Relaxed surfaces of Zr3SiN (Cmcm)

Miller indices refer to the conventional cell with roughly a = 3.4 Å, b = 11.1 Å, c = 8.7 Å. A slab's termination, or an adsorbate's site, needn't be the most stable one. Unless it was free, the lattice is the bulk crystal's, which may come from another functional.

A (012) slab (12 N, 12 Si and 36 Zr atoms), relaxed in r2SCAN with the first 24 atoms held:
60
Lattice="3.4729 0 0 0 23.8431 0 0 0 27.0759" pbc="T T F"
Zr 0 15.197 11.512
Si 0 10.669 11.58
Zr 1.736 17.991 11.62
Si 1.736 22.519 11.552
Zr 1.736 12.61 12.331
Zr 1.736 5.742 12.466
N 0 7.265 12.569
N 0 19.186 12.569
Zr 1.736 8.788 12.671
Zr 1.736 1.92 12.807
Zr 1.736 20.382 13.518
Si 0 3.86 13.558
Si 1.736 15.854 13.586
Zr 0 23.176 13.626
Zr 0 17.794 14.337
Zr 0 10.927 14.472
N 1.736 0.528 14.575
N 1.736 12.449 14.575
Zr 0 13.972 14.677
Zr 0 7.104 14.813
Zr 0 1.723 15.524
Zr 1.736 4.517 15.632
Si 1.736 9.045 15.564
Si 0 21.038 15.592
Zr 0 4.877 7.528
Si 0 0.365 7.727
Zr 1.736 7.478 7.732
Zr 1.736 2.294 8.358
N 0 8.767 8.473
N 0 20.636 8.469
Zr 1.736 19.247 8.583
Zr 1.736 22.261 8.612
Zr 1.736 15.405 8.905
Si 1.736 5.409 9.545
Zr 1.736 9.912 9.462
Zr 0 12.806 9.644
Si 0 17.318 9.625
Zr 0 7.374 10.337
Zr 0 0.558 10.487
N 1.736 2.094 10.546
N 1.736 13.98 10.532
Zr 0 3.614 10.715
Zr 0 20.574 10.802
Zr 1.736 22.98 16.344
Zr 1.736 16.108 16.453
N 0 5.726 16.613
N 0 17.685 16.565
Zr 1.736 19.188 16.64
Zr 1.736 12.347 16.913
Si 1.736 2.384 17.516
Zr 1.736 6.859 17.535
Si 0 14.352 17.531
Zr 0 9.794 17.72
Zr 0 4.284 18.244
N 1.736 10.755 18.251
Zr 0 21.289 18.517
Zr 0 0.458 18.571
Zr 0 17.461 18.692
N 1.736 22.915 18.682
Si 1.736 19.318 19.398

A (012) slab (12 N, 12 Si and 36 Zr atoms), relaxed in r2SCAN with the first 24 atoms held:
60
Lattice="3.4729 0 0 0 23.8431 0 0 0 26.9002" pbc="T T F"
Zr 0 20.899 11.376
Zr 0 14.031 11.512
N 1.736 3.632 11.615
N 1.736 15.554 11.615
Zr 0 17.077 11.717
Zr 0 10.209 11.853
Si 0 0.3 12.631
Zr 0 4.828 12.564
Si 1.736 12.149 12.604
Zr 1.736 7.622 12.671
Zr 1.736 2.24 13.382
Zr 1.736 19.216 13.518
N 0 8.817 13.621
N 0 20.739 13.621
Zr 1.736 22.261 13.723
Zr 1.736 15.394 13.859
Si 1.736 5.485 14.637
Zr 1.736 10.012 14.57
Si 0 17.334 14.61
Zr 0 12.806 14.677
Zr 0 7.425 15.388
Zr 0 0.557 15.524
N 1.736 2.08 15.626
N 1.736 14.002 15.626
N 1.736 5.142 7.525
Zr 0 3.661 7.613
Zr 0 6.572 7.789
N 1.736 17.314 7.952
Zr 0 23.743 7.963
Zr 0 18.256 8.496
Si 1.736 1.799 8.697
Zr 1.736 21.164 8.65
Si 0 13.742 8.774
Zr 1.736 15.714 9.294
Zr 1.736 8.846 9.502
N 0 10.299 9.565
N 0 22.293 9.581
Zr 1.736 11.87 9.687
Zr 1.736 4.995 9.866
Si 0 6.963 10.597
Zr 1.736 23.505 10.56
Zr 0 2.42 10.696
Si 1.736 18.982 10.684
Zr 0 3.612 15.702
Zr 0 20.612 15.879
Si 0 10.736 16.59
Zr 0 15.229 16.6
Zr 1.736 18.034 16.669
Si 1.736 22.577 16.667
Zr 1.736 12.677 17.309
Zr 1.736 5.755 17.583
Zr 1.736 8.769 17.606
N 0 7.386 17.722
N 0 19.213 17.674
Zr 1.736 1.883 17.837
Si 0 3.811 18.462
Zr 1.736 20.465 18.522
Si 1.736 15.85 18.601
Zr 0 23.127 18.69
Zr 0 17.771 19.261

A (111) slab (16 N, 16 Si and 48 Zr atoms), relaxed in r2SCAN:
80
Lattice="9.2781 0 0 -1.2999 11.5754 0 0 0 27.373" pbc="T T F"
N 4.074 0.775 7.88
Zr 7.542 4.83 7.994
Zr 6.865 10.623 8.019
Zr 5.993 1.337 8.157
Zr 5.346 6.858 8.234
Zr 2.918 2.305 8.577
Zr 2.243 8.054 8.641
Si 0.744 3.989 8.821
Si 5.263 3.848 8.888
Si 4.712 9.393 8.916
Si 0.1 9.696 8.861
N 7.962 0.79 9.135
N 7.274 6.594 9.17
Zr 2.456 11.106 9.543
Zr 3.026 5.358 9.738
Zr 0.68 0.445 10.079
Zr -0.005 6.28 10.078
Zr 7.816 2.784 10.303
Zr 7.118 8.561 10.291
N 2.696 1.374 10.546
N 2.019 7.176 10.63
Zr 6.214 5.636 10.948
Zr 5.553 11.431 10.863
Zr 4.723 2.23 11.171
Zr 4.058 7.999 11.188
Zr 1.598 3.176 11.523
Zr 0.946 8.959 11.554
N 6.687 1.781 12.125
Si 3.361 10.422 12.137
Si 4.015 4.634 12.177
Si 8.676 4.72 12.154
N 6.028 7.573 12.151
Si 8.022 10.491 12.156
Zr 2.468 0.462 12.68
Zr 1.798 6.263 12.715
Zr 8.667 1.381 13.089
Zr 8.016 7.203 13.099
Zr 6.452 3.681 13.428
Zr 5.798 9.484 13.45
N 1.392 2.231 13.666
N 0.736 8.036 13.708
Zr 5.608 0.783 13.923
Zr 4.954 6.586 13.945
Zr 3.391 3.065 14.274
Zr 2.739 8.886 14.284
Zr 0.331 4.005 14.658
Zr -0.34 9.805 14.693
N 5.378 2.694 15.222
Si 2.731 5.547 15.219
Si 7.392 5.633 15.196
N 4.72 8.486 15.248
Si 2.085 11.352 15.217
Si 6.746 11.421 15.236
Zr 1.183 1.309 15.819
Zr 0.53 7.092 15.85
Zr 7.348 2.268 16.185
Zr 6.683 8.037 16.202
Zr 5.193 4.631 16.425
Zr 4.553 10.412 16.51
N 0.11 3.091 16.743
N -0.568 8.893 16.827
Zr 4.289 1.707 17.082
Zr 3.591 7.484 17.07
Zr 2.133 3.987 17.295
Zr 1.449 9.822 17.294
Zr 8.38 4.909 17.635
Zr 7.651 10.737 17.83
N 4.133 3.673 18.203
N 3.445 9.477 18.238
Si 2.028 0.572 18.512
Si 6.695 0.874 18.457
Si 6.143 6.419 18.485
Si 1.385 6.279 18.552
Zr -0.114 2.214 18.732
Zr -0.79 7.963 18.796
Zr 6.06 3.41 19.139
Zr 5.414 8.93 19.216
Zr 3.865 5.437 19.379
Zr 3.242 11.219 19.354
N 7.333 9.493 19.493

A (110) slab (8 N, 8 Si and 24 Zr atoms), relaxed in r2SCAN:
40
Lattice="5.8241 0 0 0 8.6036 0 0 0 27.3907" pbc="T T F"
Zr 0.739 4.733 7.711
Zr 0.739 8.172 7.711
Si 1.886 2.151 7.782
Zr 4.17 6.453 8.578
N 4.815 4.336 8.812
N 4.815 8.57 8.812
Zr 5.327 2.151 8.987
Si 1.695 6.453 9.509
Zr 2.847 0.46 9.878
Zr 2.847 3.842 9.878
Zr 5.654 4.766 10.885
Zr 5.654 8.139 10.885
Si 1.048 2.151 11.215
Zr 3.124 6.453 11.834
N 3.745 4.307 12.035
N 3.745 8.598 12.035
Zr 4.338 2.151 12.226
Si 0.646 6.453 12.896
Zr 1.843 0.453 13.255
Zr 1.843 3.849 13.255
Zr 4.628 4.755 14.136
Zr 4.628 8.15 14.136
Si 0.001 2.151 14.494
Zr 2.133 6.453 15.165
N 2.726 0.005 15.356
N 2.726 4.297 15.356
Zr 3.346 2.151 15.557
Si 5.423 6.453 16.176
Zr 0.817 0.464 16.506
Zr 0.817 3.838 16.506
Zr 3.624 4.762 17.513
Zr 3.624 8.143 17.513
Si 4.776 2.151 17.882
Zr 1.144 6.453 18.404
N 1.656 0.034 18.578
N 1.656 4.268 18.578
Zr 2.301 2.151 18.813
Si 4.585 6.453 19.608
Zr 5.732 0.431 19.68
Zr 5.732 3.871 19.68

A (151) slab (12 N, 12 Si and 36 Zr atoms), relaxed in r2SCAN with the first 24 atoms held:
60
Lattice="9.2781 0 0 -3.2498 9.7838 0 0 0 25.6842" pbc="T T F"
Zr 2.734 5.829 10.693
N 0.739 4.791 10.779
Zr 8.023 3.754 10.865
Zr 1.81 2.778 11.16
Zr 4.499 8.409 11.506
Si 4.034 1.203 11.726
Si 8.673 1.246 11.662
N 4.728 6.116 11.694
Zr 4.957 3.824 11.882
Zr -1.631 9.455 12.228
Zr 1.434 8.479 12.523
N -0.561 7.441 12.609
Zr 6.723 6.404 12.695
Zr 0.51 5.428 12.99
Zr 6.449 1.275 13.336
Si 7.373 3.896 13.492
N 3.428 8.766 13.524
Si 2.734 3.853 13.555
Zr 3.658 6.474 13.711
Zr 0.318 2.321 14.058
N 1.389 0.308 14.439
Zr 3.384 1.345 14.353
Zr 5.423 9.054 14.524
Zr -0.79 8.078 14.819
Zr 1.134 7.192 7.709
Zr 7.102 3.034 7.961
Si -1.187 5.58 7.966
Si 3.394 5.706 7.984
N 7.448 0.938 8.151
Zr 4.143 8.558 8.31
Zr 0.999 4.212 8.619
N 2.04 2.183 8.918
Zr 3.958 3.215 8.927
Zr 0.075 1.166 9.118
Zr 3.096 0.206 9.395
Si -2.536 8.392 9.536
Zr 5.805 5.784 9.64
N 5.999 3.479 9.797
Si 2.031 8.334 9.925
Zr 6.209 1.148 10.059
Zr -0.328 6.831 10.378
Zr 5.166 3.895 15.086
Si 6.065 6.509 15.282
N 5.39 1.595 15.391
Si 1.45 6.489 15.439
Zr 2.33 9.097 15.588
Zr -0.915 4.927 15.883
Zr 2.102 3.983 16.189
Zr 7.395 1.986 16.321
N 0.126 2.909 16.254
Zr 1.142 0.938 16.596
Zr 3.948 6.441 16.933
Zr 4.277 1.984 17.247
N 4.174 4.196 17.175
Si 4.691 9.267 17.21
Si -0.047 9.183 17.397
Zr -2.38 7.601 17.565
Zr 0.576 6.664 17.916
Zr 6.191 4.581 17.983
N -1.279 5.751 17.992

A (113) slab (10 N, 10 Si and 30 Zr atoms), relaxed in r2SCAN with the first 20 atoms held:
50
Lattice="5.8241 0 0 -2.7178 13.1499 0 0 0 25.4308" pbc="T T F"
Zr 3.915 7.222 10.797
Zr -0.405 4.381 11.011
N 3.753 0.615 11.424
Zr -0.63 10 11.838
Zr 0.873 7.159 12.052
Zr 1.909 11.886 12.45
Si 1.063 2.658 12.501
N -1.035 5.937 12.509
Si 2.69 9.215 12.516
Zr -0.873 13.137 12.568
Zr 2.88 4.715 12.966
Zr 4.383 1.874 13.18
N 0 11.258 13.593
Zr 4.158 7.493 14.007
Zr -0.162 4.652 14.221
Zr 0.873 9.379 14.619
Si 0.028 0.151 14.67
N 3.753 3.43 14.678
Si 1.655 6.709 14.685
Zr -1.909 10.63 14.737
Zr 4.126 1.899 7.614
Zr 2.738 12.033 7.871
Si 1.525 1.146 8.038
Si 3.244 7.73 8.125
Zr 0.883 3.73 8.26
Zr 3.862 4.975 8.3
N 1.042 10.933 8.407
Zr -0.811 9.795 8.709
Zr 0.646 6.893 8.809
N 4.787 3.104 9.28
Zr 0.348 12.609 9.614
Zr 1.963 9.615 9.858
Zr -0.163 1.217 10.3
Si 2.071 5.21 10.333
N 0.015 8.432 10.309
Si -2.071 11.699 10.334
Zr 2.851 2.529 10.387
Zr 1.808 2.23 15.131
Zr 0.702 12.412 15.405
N -1.042 8.747 15.768
Zr 3.065 4.992 16.248
Zr 4.582 2.088 16.275
N 2.74 0.94 16.596
Zr -0.196 6.836 16.786
Zr 2.869 8.14 16.829
Si 0.579 4.029 16.878
Si 2.277 10.789 17.036
Zr -1.681 13.021 17.153
Zr -0.342 10.037 17.385
N 3.775 6.477 17.532
